Relaxed surfaces of CsAs6Co20 (Cmmm)

Miller indices refer to the conventional cell with roughly a = 3.7 Å, b = 55.2 Å, c = 3.7 Å. A slab's termination, or an adsorbate's site, needn't be the most stable one. Unless it was free, the lattice is the bulk crystal's, which may come from another functional.

A (010) slab (12 As, 40 Co and 2 Cs atoms, net moment 52.8 μB), relaxed in r2SCAN:
54
Lattice="5.057 0 0 -0.004 5.057 0 0 0 44.5325" pbc="T T F"
Cs 5.056 0.001 8.404
As 2.528 0 10.752
As -0.002 2.529 10.752
Co 1.262 1.264 12.21
Co 3.792 1.264 12.21
Co 1.26 3.794 12.211
Co 3.79 3.794 12.21
As 5.056 0.001 13.674
As 2.526 2.529 13.671
Co 2.528 0.001 14.129
Co 5.054 2.529 14.129
Co 0 0 16.007
Co 2.527 2.528 16.006
As 2.528 0 16.407
As -0.002 2.529 16.407
Co 1.263 1.264 18.031
Co 3.792 1.264 18.034
Co 1.261 3.793 18.034
Co 3.79 3.793 18.031
Co 0 0 19.688
Co 2.529 0 19.694
Co -0.002 2.528 19.694
Co 2.526 2.529 19.688
Co 1.263 1.264 21.413
Co 3.792 1.264 21.416
Co 1.261 3.793 21.416
Co 3.79 3.793 21.413
Co 0 0 23.117
Co 2.529 0 23.12
Co -0.002 2.529 23.12
Co 2.527 2.529 23.117
Co 1.263 1.264 24.838
Co 3.792 1.264 24.844
Co 1.261 3.793 24.845
Co 3.79 3.793 24.838
Co 0 0 26.499
Co 2.529 0 26.501
Co -0.002 2.528 26.501
Co 2.527 2.528 26.499
As 1.263 1.264 28.125
As 3.79 3.793 28.125
Co 3.792 1.264 28.526
Co 1.261 3.793 28.527
Co 1.264 1.264 30.404
Co 3.79 3.792 30.404
As 3.792 1.264 30.859
As 1.262 3.792 30.861
Co 0 0 32.322
Co 2.529 0 32.322
Co -0.002 2.528 32.322
Co 2.528 2.528 32.322
As 1.264 1.264 33.781
As 3.79 3.792 33.781
Cs 3.792 1.264 36.129

A (170) slab (24 As, 80 Co and 4 Cs atoms, net moment 114.8 μB), relaxed in r2SCAN with the first 52 atoms held:
108
Lattice="3.5745 0 0 0 30.8111 0 0 0 31.2604" pbc="T T F"
As 1.787 15.504 12.432
Co 0 24.665 12.592
Co 1.787 20.805 12.832
As 0 12.279 12.956
Co 0 16.991 13.094
Co 1.787 30.474 13.217
Co 1.787 26.178 13.265
As 1.787 8.882 13.403
Co 0 22.361 13.524
Co 1.787 18.508 13.768
Co 0 14.41 13.904
Co 0 1.416 13.997
Cs 0 5.815 13.996
Co 0 10.213 13.994
Co 0 28.03 14.088
Co 1.787 23.933 14.224
Co 0 20.08 14.467
As 1.787 2.747 14.589
Co 1.787 16.262 14.727
Co 1.787 11.967 14.774
Co 0 25.449 14.898
As 0 30.162 15.036
Co 1.787 21.636 15.16
Co 0 17.775 15.4
Co 1.787 0.689 15.631
Co 1.787 9.487 15.629
As 1.787 26.937 15.56
As 1.787 14.05 15.701
Co 0 23.212 15.86
Co 1.787 19.351 16.101
As 0 10.825 16.224
Co 0 15.538 16.362
Co 1.787 24.725 16.533
Co 1.787 29.02 16.486
As 1.787 7.429 16.671
Co 0 20.907 16.793
Co 1.787 17.054 17.037
Co 0 12.957 17.172
Cs 0 4.361 17.265
Co 0 8.759 17.263
Co 0 30.774 17.266
Co 0 26.577 17.357
Co 1.787 22.479 17.492
Co 0 18.626 17.736
As 1.787 1.293 17.858
Co 1.787 10.513 18.043
Co 1.787 14.808 17.996
Co 0 23.996 18.167
As 0 28.708 18.305
Co 1.787 20.182 18.428
Co 0 16.321 18.669
As 1.787 25.483 18.828
Co 1.787 19.615 8.258
As 1.787 17.262 8.799
Co 0 20.96 8.935
Co 1.787 12.571 9.303
Co 1.787 22.399 9.617
As 0 13.885 9.682
Co 0 18.706 9.682
Co 1.787 15.252 10.004
As 1.787 10.383 10.055
Co 0 23.876 10.322
Cs 0 7.399 10.365
Co 1.787 20.14 10.516
Co 0 16.571 10.596
Co 0 11.716 10.701
Co 0 2.955 10.763
As 1.787 28.135 10.937
Co 1.787 25.435 11.02
As 1.787 4.296 11.212
Co 0 21.617 11.226
Co 1.787 17.862 11.411
As 0 0.839 11.747
Co 1.787 13.354 11.672
Co 0 26.91 11.836
Co 1.787 23.148 11.902
Co 0 19.279 12.121
Co 0 29.315 12.093
Co 1.787 2.214 12.345
Co 1.787 10.901 12.325
Co 1.787 7.962 18.915
Co 1.787 30.086 18.936
Co 0 21.708 19.14
Co 0 11.672 19.168
Co 0 14.076 19.425
Co 1.787 17.839 19.359
As 0 9.337 19.513
Co 1.787 27.633 19.588
Co 1.787 23.125 19.849
As 1.787 5.88 20.049
Co 0 19.37 20.035
Co 1.787 15.552 20.24
As 1.787 12.851 20.324
Co 0 7.221 20.497
Co 0 29.27 20.56
Co 1.787 20.847 20.744
Co 0 24.415 20.664
Cs 0 2.777 20.896
Co 0 17.111 20.938
As 1.787 30.604 21.206
Co 1.787 25.735 21.256
Co 1.787 18.588 21.644
Co 0 22.28 21.578
As 0 27.102 21.578
Co 1.787 28.416 21.958
Co 0 20.027 22.325
As 1.787 23.725 22.461
Co 1.787 21.372 23.002

A (061) slab (24 As, 80 Co and 4 Cs atoms, net moment 107.9 μB), relaxed in r2SCAN with the first 63 atoms held:
108
Lattice="3.5773 0 0 -1.7886 30.1256 0 0 0 32.4741" pbc="T T F"
As 0 3.852 12.475
Co 0 13.949 12.454
Co 0 23.826 12.517
Co 0 8.562 12.594
Co 1.789 17.746 12.92
Co 1.789 2.483 12.997
As 1.789 22.457 13.039
Co 1.789 12.359 13.06
As 1.789 7.043 13.172
Co 0 16.193 13.512
Co 0 10.746 13.674
As 0 25.823 13.669
Co 1.789 20.276 13.869
Co 1.789 4.913 13.984
Co 1.789 14.587 14.124
Co 1.789 24.461 14.188
Co 1.789 9.201 14.263
Cs 1.789 28.853 14.427
Co 0 18.38 14.592
Co 0 3.12 14.667
Co 0 12.994 14.731
Co 0 22.668 14.871
Co 0 7.304 14.985
As 1.789 1.758 15.186
Co 1.789 16.835 15.18
Co 1.789 11.388 15.342
As 0 20.538 15.682
As 0 5.124 15.816
Co 0 15.221 15.795
Co 0 9.835 15.934
Co 0 25.098 15.858
Co 1.789 3.755 16.337
Co 1.789 19.019 16.261
Co 1.789 13.632 16.4
As 1.789 23.729 16.379
As 1.789 8.315 16.513
Co 0 17.465 16.852
Co 0 12.018 17.015
As 0 27.095 17.009
Co 1.789 21.549 17.21
Co 1.789 6.185 17.324
Co 1.789 15.859 17.464
Co 1.789 25.734 17.528
Co 1.789 10.473 17.603
Cs 0 0 17.768
Co 0 19.653 17.932
Co 0 4.392 18.007
Co 0 14.266 18.071
Co 0 23.941 18.211
Co 0 8.577 18.326
As 1.789 3.03 18.526
Co 1.789 18.107 18.52
Co 1.789 12.66 18.683
As 0 21.81 19.023
Co 0 16.494 19.135
As 0 6.397 19.156
Co 0 26.371 19.198
Co 0 11.107 19.274
Co 1.789 20.291 19.601
Co 1.789 5.027 19.678
Co 1.789 14.904 19.741
As 1.789 25.001 19.72
As 1.789 9.588 19.853
As 0 17.516 8.674
Co 0 22.368 9.362
Co 1.789 16.165 9.573
As 1.789 21.03 9.656
Co 0 19.615 9.892
Co 0 14.76 10.249
As 0 24.5 10.278
Co 1.789 18.34 10.39
Cs 1.789 27.488 10.722
Co 1.789 13.268 10.832
Co 1.789 23.13 10.822
Co 0 16.995 11.204
Co 0 1.775 11.419
Co 0 11.729 11.459
Co 0 21.435 11.661
As 1.789 0.412 11.794
Co 1.789 15.5 11.875
Co 1.789 10.171 12.061
As 0 19.258 12.334
Co 0 6.043 12.387
Co 0 18.74 20.175
Co 1.789 22.742 20.169
Co 0 13.332 20.37
As 0 28.448 20.394
Co 1.789 7.405 20.507
Co 1.789 17.156 20.772
Co 1.789 27.09 20.757
Co 1.789 11.886 21.002
Co 0 20.945 21.239
Co 0 5.716 21.371
Co 0 15.613 21.388
Cs 0 1.369 21.465
Co 0 10.549 21.741
Co 1.789 19.351 21.795
As 1.789 4.345 21.913
Co 1.789 14.103 22.016
Co 1.789 9.202 22.272
Co 0 17.817 22.403
As 0 7.819 22.511
Co 1.789 6.479 22.821
Co 0 12.628 22.779
Co 1.789 16.312 23.024
As 1.789 11.141 23.579
Co 0 14.848 23.64
Co 1.789 13.464 24.246

A (130) slab (18 As, 60 Co and 3 Cs atoms, net moment 74.7 μB), relaxed in r2SCAN:
81
Lattice="3.5745 0 0 0 28.2092 0 0 0 26.7654" pbc="T T F"
As 1.787 8.65 8.014
As 1.787 3.539 8.132
Co 0 4.804 8.615
Co 0 10.078 8.692
Co 1.787 11.643 8.93
Co 1.787 6.481 8.956
Co 0 13.282 9.021
Co 1.787 14.963 9.098
As 0 22.681 9.066
Co 0 16.657 9.177
Co 1.787 18.39 9.249
Cs 0 0.619 9.255
Co 1.787 24.185 9.331
Co 0 20.456 9.733
Co 0 8.021 9.972
Co 1.787 4.258 10.358
Co 1.787 9.686 10.399
Co 0 11.423 10.648
Co 1.787 13.171 10.733
As 0 5.663 10.771
Co 0 14.879 10.829
Co 1.787 16.581 10.893
Co 0 24.278 10.944
Co 0 18.228 10.957
Co 1.787 22.225 10.96
As 1.787 19.91 11.106
As 1.787 25.826 11.054
As 1.787 2.471 11.862
Co 0 3.835 12.168
As 1.787 7.982 12.252
Co 0 9.564 12.261
Co 1.787 11.295 12.348
Co 0 13.059 12.465
Co 1.787 5.742 12.557
Co 1.787 14.801 12.579
Co 0 16.54 12.69
Co 1.787 18.184 12.735
Co 0 20.318 12.69
As 0 22.693 12.675
Co 1.787 24.234 12.78
Cs 0 27.982 13.383
Co 1.787 3.522 13.985
Co 1.787 9.571 14.031
As 0 5.062 14.091
Co 0 7.438 14.075
Co 0 11.216 14.076
Co 1.787 12.955 14.186
Co 1.787 22.014 14.209
Co 0 14.697 14.301
Co 1.787 16.461 14.417
Co 0 18.191 14.504
As 1.787 19.773 14.514
Co 0 23.92 14.597
As 1.787 25.284 14.904
As 1.787 1.93 15.711
As 1.787 7.845 15.659
Co 0 3.477 15.821
Co 1.787 5.531 15.805
Co 0 9.527 15.809
Co 1.787 11.174 15.872
Co 0 12.877 15.936
Co 1.787 14.585 16.032
As 0 22.092 15.994
Co 0 16.332 16.117
Co 1.787 18.07 16.366
Co 1.787 23.497 16.408
Co 0 19.734 16.793
Co 0 7.3 17.032
Co 1.787 3.571 17.434
Co 1.787 9.366 17.516
Cs 0 27.137 17.51
Co 0 11.098 17.589
As 0 5.074 17.7
Co 1.787 12.793 17.667
Co 0 14.474 17.744
Co 1.787 16.112 17.836
Co 1.787 21.274 17.809
Co 0 17.678 18.074
Co 0 22.952 18.151
As 1.787 24.217 18.633
As 1.787 19.106 18.751
